Relaxed structures from a DFT study of Al on Ge's site next to N on Ge's site in Ge (Fd-3m); at the measured lattice

They can include metastable forms, forms that only their symmetry keeps from distorting, and reference structures, such as a clean host or a free molecule. Many lattices were held, and may come from another functional. Learned potentials proposed many of the starting structures, and made any amorphous part.

A supercell with the defect (1 Al, 214 Ge and 1 N atoms, charge -2), relaxed in r2SCAN:
216
Lattice="-16.9712 0.0001 0 -0.0001 16.9732 0 0 0 -16.9735" pbc="T T T"
N -2.558 9.786 -16.689
Ge -16.268 0.71 -16.264
Ge -10.598 0.701 -16.271
Ge -4.95 0.722 -16.272
Ge -13.419 3.516 -16.255
Ge -7.731 3.588 -16.277
Ge -2.117 3.565 -16.261
Ge -10.605 6.375 -16.266
Ge -4.783 6.517 -16.278
Ge -13.469 9.183 -16.263
Ge -7.754 9.204 -16.274
Ge -10.618 12.013 -16.268
Ge -4.987 12.053 -16.323
Ge -13.476 14.814 -16.269
Ge -7.788 14.856 -16.279
Ge -2.135 14.853 -16.277
Ge -16.282 6.333 -16.159
Ge -16.372 11.937 -16.239
Ge -3.415 10.583 -15.18
Ge -0.884 7.854 -15.05
Ge -6.356 2.139 -14.853
Ge -0.707 2.136 -14.855
Ge -9.18 4.962 -14.854
Ge -12.032 7.779 -14.853
Ge -6.344 7.76 -14.869
Ge -9.186 10.602 -14.865
Ge -12.04 13.418 -14.853
Ge -6.371 13.447 -14.869
Ge -0.705 13.459 -14.85
Ge -14.85 16.267 -14.854
Ge -9.191 16.261 -14.855
Ge -3.537 16.275 -14.86
Ge -11.999 2.112 -14.85
Ge -14.816 4.92 -14.836
Ge -3.52 4.983 -14.828
Ge -14.907 10.556 -14.826
Ge -4.822 9.182 -13.585
Ge -2.014 6.348 -13.46
Ge -16.337 9.054 -13.502
Ge -2.099 11.939 -13.542
Ge -13.468 11.996 -13.45
Ge -7.764 12.012 -13.452
Ge -4.946 14.842 -13.452
Ge -13.423 0.696 -13.437
Ge -7.768 0.705 -13.448
Ge -2.119 0.712 -13.44
Ge -16.248 3.519 -13.422
Ge -10.588 3.534 -13.438
Ge -4.931 3.545 -13.443
Ge -13.422 6.348 -13.424
Ge -7.77 6.38 -13.439
Ge -10.61 9.192 -13.444
Ge -10.61 14.833 -13.446
Ge -16.262 14.86 -13.432
Ge -3.485 7.752 -12.085
Ge -6.274 10.589 -12.116
Ge -0.685 10.555 -12.079
Ge -3.523 13.375 -12.095
Ge -14.84 2.104 -12.016
Ge -9.175 2.12 -12.023
Ge -3.531 2.126 -12.022
Ge -11.999 4.947 -12.015
Ge -0.691 4.924 -12.001
Ge -6.352 4.956 -12.032
Ge -14.856 7.766 -12.035
Ge -9.186 7.784 -12.028
Ge -12.034 10.6 -12.03
Ge -14.856 13.426 -12.029
Ge -9.185 13.421 -12.033
Ge -12.013 16.25 -12.022
Ge -6.353 16.261 -12.031
Ge -0.709 16.268 -12.024
Ge -7.734 9.201 -10.656
Ge -16.263 0.696 -10.595
Ge -10.603 0.705 -10.612
Ge -4.943 0.706 -10.613
Ge -13.429 3.533 -10.602
Ge -7.763 3.542 -10.609
Ge -2.111 3.521 -10.593
Ge -16.252 6.349 -10.6
Ge -10.591 6.367 -10.599
Ge -4.928 6.382 -10.639
Ge -13.444 9.175 -10.613
Ge -2.123 9.186 -10.636
Ge -16.28 11.994 -10.639
Ge -10.613 12.012 -10.62
Ge -4.941 12.011 -10.633
Ge -13.439 14.836 -10.609
Ge -7.78 14.849 -10.621
Ge -2.126 14.815 -10.646
Ge -12.015 2.119 -9.189
Ge -6.35 2.128 -9.193
Ge -0.704 2.113 -9.177
Ge -14.841 4.948 -9.177
Ge -9.174 4.954 -9.186
Ge -3.528 4.963 -9.205
Ge -12.016 7.777 -9.193
Ge -6.349 7.782 -9.212
Ge -0.707 7.779 -9.208
Ge -14.859 10.599 -9.206
Ge -9.179 10.602 -9.221
Ge -3.529 10.599 -9.211
Ge -12.022 13.425 -9.194
Ge -6.361 13.432 -9.215
Ge -0.71 13.417 -9.214
Ge -14.849 16.251 -9.187
Ge -9.189 16.265 -9.197
Ge -3.529 16.255 -9.214
Ge -13.438 0.703 -7.775
Ge -7.777 0.715 -7.783
Ge -2.125 0.703 -7.768
Ge -16.266 3.535 -7.762
Ge -10.601 3.54 -7.775
Ge -4.943 3.554 -7.779
Ge -13.426 6.367 -7.765
Ge -7.762 6.374 -7.774
Ge -2.122 6.374 -7.777
Ge -16.275 9.19 -7.778
Ge -10.61 9.194 -7.776
Ge -4.947 9.195 -7.783
Ge -13.45 12.012 -7.783
Ge -7.785 12.022 -7.797
Ge -2.126 12.014 -7.785
Ge -16.274 14.831 -7.782
Ge -10.613 14.85 -7.783
Ge -4.953 14.856 -7.797
Ge -14.848 2.118 -6.352
Ge -9.185 2.13 -6.36
Ge -12.011 4.953 -6.351
Ge -0.708 4.962 -6.354
Ge -14.854 7.781 -6.361
Ge -9.186 7.787 -6.361
Ge -3.533 7.79 -6.354
Ge -6.374 10.613 -6.38
Ge -0.722 10.599 -6.357
Ge -14.861 13.42 -6.358
Ge -9.201 13.436 -6.372
Ge -3.543 13.444 -6.384
Ge -12.025 16.263 -6.361
Ge -6.362 16.277 -6.372
Ge -0.711 16.257 -6.367
Ge -3.524 2.157 -6.35
Ge -6.341 4.969 -6.348
Ge -12.052 10.6 -6.349
Ge -4.952 0.732 -4.955
Ge -10.628 12.021 -4.954
Ge -4.963 12.037 -4.976
Ge -13.451 14.845 -4.95
Ge -7.788 14.861 -4.958
Ge -2.138 14.855 -4.957
Ge -16.275 0.701 -4.944
Ge -10.611 0.713 -4.949
Ge -13.435 3.539 -4.938
Ge -7.775 3.554 -4.947
Ge -2.13 3.589 -4.9
Ge -16.265 6.376 -4.942
Ge -10.603 6.374 -4.935
Ge -4.936 6.382 -4.912
Ge -13.49 9.197 -4.899
Ge -7.775 9.198 -4.942
Ge -2.134 9.201 -4.922
Ge -16.281 12.009 -4.933
Ge -12.017 2.126 -3.526
Ge -0.705 2.135 -3.532
Ge -6.353 2.154 -3.526
Ge -14.855 4.953 -3.528
Ge -9.174 4.969 -3.517
Ge -12.037 7.779 -3.522
Ge -6.337 7.824 -3.513
Ge -0.724 7.754 -3.519
Ge -9.209 10.613 -3.545
Ge -3.593 10.623 -3.545
Ge -12.045 13.429 -3.531
Ge -6.377 13.447 -3.55
Ge -0.725 13.443 -3.543
Ge -14.858 16.259 -3.528
Ge -9.199 16.276 -3.534
Ge -3.54 16.288 -3.548
Ge -3.489 5.052 -3.434
Ge -14.947 10.582 -3.442
Ge -2.175 12.051 -2.154
Ge -13.44 0.702 -2.117
Ge -7.784 0.733 -2.124
Ge -2.127 0.721 -2.12
Ge -16.266 3.537 -2.105
Ge -10.607 3.553 -2.115
Ge -4.934 3.578 -2.108
Ge -13.465 6.378 -2.1
Ge -7.742 6.384 -2.109
Ge -10.615 9.194 -2.115
Ge -4.898 9.175 -2.063
Ge -13.466 12.006 -2.109
Ge -7.809 12.039 -2.134
Ge -16.28 14.84 -2.117
Ge -10.628 14.854 -2.124
Ge -4.975 14.889 -2.145
Ge -16.42 9.17 -1.986
Ge -2.124 6.515 -1.944
Ge -6.377 10.625 -0.766
Ge -14.843 2.121 -0.705
Ge -3.527 2.144 -0.701
Ge -9.177 2.155 -0.698
Ge -12.03 4.962 -0.701
Ge -6.263 5.049 -0.668
Ge -0.674 4.974 -0.696
Ge -14.91 7.745 -0.658
Ge -9.179 7.79 -0.706
Ge -12.04 10.597 -0.698
Ge -14.922 13.373 -0.693
Ge -9.213 13.445 -0.714
Ge -3.568 13.476 -0.743
Ge -12.041 16.253 -0.701
Ge -6.376 16.289 -0.713
Ge -0.713 16.273 -0.71
Ge -1.034 10.573 -0.58
Al -3.272 8.214 -0.446

A supercell with the defect (215 Ge and 1 N atoms, charge -1), relaxed in r2SCAN:
216
Lattice="-16.9712 0.0001 0 -0.0001 16.9732 0 0 0 -16.9735" pbc="T T T"
Ge -16.267 0.7 -16.26
Ge -10.6 0.689 -16.267
Ge -4.935 0.698 -16.257
Ge -13.426 3.511 -16.276
Ge -7.763 3.528 -16.267
Ge -2.114 3.548 -16.261
Ge -16.244 6.339 -16.286
Ge -10.588 6.356 -16.273
Ge -4.939 6.369 -16.262
Ge -13.419 9.173 -16.284
Ge -7.774 9.196 -16.259
Ge -10.62 12.014 -16.259
Ge -13.442 14.839 -16.26
Ge -7.771 14.835 -16.257
Ge -2.07 9.161 -16.221
Ge -16.234 11.968 -16.216
Ge -4.864 12.004 -16.178
Ge -2.106 14.768 -16.181
Ge -12.011 2.105 -14.853
Ge -14.83 4.932 -14.872
Ge -9.176 4.943 -14.852
Ge -12.007 7.762 -14.869
Ge -6.358 7.783 -14.851
Ge -6.349 2.121 -14.843
Ge -0.704 2.126 -14.848
Ge -3.515 4.976 -14.841
Ge -0.573 7.801 -14.84
Ge -14.873 10.474 -14.829
Ge -9.196 10.606 -14.846
Ge -12.047 13.416 -14.837
Ge -6.348 13.428 -14.839
Ge -14.852 16.262 -14.85
Ge -9.19 16.25 -14.843
Ge -3.526 16.251 -14.838
Ge -3.409 10.585 -14.723
Ge -0.687 13.316 -14.725
Ge -13.416 6.338 -13.458
Ge -2.069 6.413 -13.474
Ge -13.486 11.969 -13.468
Ge -13.443 0.7 -13.434
Ge -7.773 0.699 -13.435
Ge -2.121 0.708 -13.43
Ge -16.262 3.548 -13.44
Ge -10.595 3.521 -13.44
Ge -4.936 3.553 -13.438
Ge -7.772 6.372 -13.435
Ge -10.621 9.19 -13.438
Ge -4.953 9.201 -13.434
Ge -7.782 12.021 -13.429
Ge -10.625 14.838 -13.436
Ge -16.27 14.85 -13.433
Ge -4.952 14.85 -13.421
Ge -16.42 9.333 -13.28
Ge -2.016 11.917 -13.093
Ge -14.861 7.8 -12.157
Ge -3.409 7.912 -12.053
Ge -14.854 2.126 -12.026
Ge -9.181 2.117 -12.021
Ge -3.53 2.135 -12.021
Ge -12.007 4.94 -12.037
Ge -6.316 5.003 -12.021
Ge -0.699 4.981 -12.031
Ge -9.194 7.787 -12.026
Ge -12.045 10.606 -12.028
Ge -6.36 10.622 -12.012
Ge -14.976 13.316 -12.044
Ge -9.203 13.436 -12.02
Ge -3.553 13.455 -11.977
Ge -12.067 16.224 -12.018
Ge -6.364 16.27 -12.01
Ge -0.718 16.262 -12.012
N -1.204 11.112 -11.526
Ge -16.228 6.413 -10.661
Ge -13.48 9.161 -10.661
Ge -2.011 9.534 -10.719
Ge -16.608 11.917 -10.714
Ge -16.272 0.709 -10.609
Ge -10.634 0.693 -10.615
Ge -4.959 0.728 -10.604
Ge -13.441 3.548 -10.616
Ge -7.763 3.565 -10.616
Ge -2.111 3.555 -10.619
Ge -10.618 6.371 -10.616
Ge -4.863 6.453 -10.629
Ge -7.78 9.201 -10.609
Ge -10.624 12.015 -10.616
Ge -4.982 12.053 -10.574
Ge -13.521 14.768 -10.624
Ge -7.798 14.861 -10.604
Ge -2.156 14.884 -10.575
Ge -0.677 7.912 -9.32
Ge -14.979 10.584 -9.321
Ge -12.033 2.126 -9.204
Ge -6.367 2.144 -9.193
Ge -0.709 2.135 -9.2
Ge -14.861 4.976 -9.215
Ge -9.194 4.965 -9.204
Ge -3.52 4.98 -9.21
Ge -12.043 7.793 -9.215
Ge -6.348 7.795 -9.204
Ge -9.203 10.613 -9.198
Ge -3.552 10.652 -9.178
Ge -12.046 13.426 -9.206
Ge -6.397 13.459 -9.174
Ge -0.755 13.455 -9.177
Ge -14.864 16.251 -9.204
Ge -9.212 16.272 -9.193
Ge -3.557 16.302 -9.173
Ge -2.101 6.453 -7.867
Ge -13.524 12.004 -7.866
Ge -13.445 0.698 -7.795
Ge -7.787 0.717 -7.782
Ge -2.126 0.728 -7.771
Ge -10.608 3.537 -7.792
Ge -16.264 3.553 -7.793
Ge -4.943 3.56 -7.786
Ge -13.44 6.369 -7.79
Ge -7.771 6.375 -7.793
Ge -16.268 9.2 -7.776
Ge -10.624 9.194 -7.791
Ge -4.95 9.211 -7.78
Ge -7.798 12.027 -7.77
Ge -10.63 14.847 -7.784
Ge -16.281 14.85 -7.778
Ge -4.964 14.865 -7.766
Ge -2.156 12.053 -7.748
Ge -14.858 2.121 -6.38
Ge -9.197 2.128 -6.367
Ge -3.536 2.144 -6.362
Ge -12.021 4.954 -6.38
Ge -6.361 4.966 -6.369
Ge -0.709 5.003 -6.414
Ge -14.85 7.783 -6.371
Ge -9.19 7.79 -6.38
Ge -3.526 7.795 -6.382
Ge -12.07 10.613 -6.412
Ge -6.364 10.624 -6.365
Ge -0.718 10.622 -6.37
Ge -14.863 13.428 -6.382
Ge -9.213 13.44 -6.36
Ge -12.035 16.265 -6.367
Ge -6.374 16.277 -6.356
Ge -0.72 16.27 -6.366
Ge -3.556 13.459 -6.332
Ge -16.267 0.699 -4.956
Ge -10.611 0.703 -4.953
Ge -13.435 3.528 -4.966
Ge -7.774 3.54 -4.955
Ge -2.114 3.565 -4.966
Ge -16.267 6.371 -4.957
Ge -10.6 6.364 -4.966
Ge -4.936 6.375 -4.959
Ge -13.442 9.196 -4.955
Ge -7.773 9.198 -4.956
Ge -10.636 12.014 -4.965
Ge -13.445 14.835 -4.958
Ge -4.948 0.716 -4.942
Ge -2.122 9.201 -4.949
Ge -16.272 12.022 -4.947
Ge -4.96 12.027 -4.931
Ge -7.788 14.85 -4.941
Ge -2.127 14.861 -4.931
Ge -14.849 4.943 -3.553
Ge -12.012 7.78 -3.552
Ge -12.024 2.118 -3.541
Ge -6.363 2.128 -3.532
Ge -0.709 2.117 -3.547
Ge -9.187 4.954 -3.542
Ge -3.526 4.965 -3.535
Ge -6.35 7.79 -3.538
Ge -0.704 7.787 -3.535
Ge -14.856 10.606 -3.533
Ge -9.185 10.611 -3.544
Ge -3.532 10.613 -3.526
Ge -12.034 13.428 -3.534
Ge -6.369 13.44 -3.516
Ge -0.711 13.436 -3.526
Ge -14.858 16.25 -3.539
Ge -9.199 16.265 -3.53
Ge -3.538 16.272 -3.517
Ge -13.435 0.689 -2.129
Ge -7.776 0.703 -2.117
Ge -2.115 0.693 -2.095
Ge -16.261 3.522 -2.133
Ge -10.601 3.53 -2.127
Ge -4.938 3.537 -2.121
Ge -13.429 6.356 -2.141
Ge -7.764 6.364 -2.129
Ge -2.114 6.371 -2.111
Ge -16.264 9.19 -2.108
Ge -10.595 9.191 -2.134
Ge -4.939 9.193 -2.104
Ge -13.443 12.014 -2.109
Ge -7.765 12.014 -2.093
Ge -2.114 12.014 -2.105
Ge -16.265 14.838 -2.104
Ge -10.609 14.836 -2.12
Ge -4.946 14.847 -2.099
Ge -14.848 2.105 -0.717
Ge -9.188 2.118 -0.705
Ge -3.526 2.126 -0.695
Ge -12.013 4.944 -0.715
Ge -0.693 4.94 -0.722
Ge -6.35 4.954 -0.707
Ge -14.833 7.762 -0.722
Ge -9.177 7.78 -0.716
Ge -3.515 7.793 -0.685
Ge -12.011 10.594 -0.718
Ge -6.318 10.613 -0.659
Ge -0.702 10.606 -0.684
Ge -14.864 13.416 -0.682
Ge -9.195 13.428 -0.694
Ge -3.524 13.426 -0.683
Ge -0.712 16.223 -0.661
Ge -12.023 16.251 -0.706
Ge -6.362 16.265 -0.693
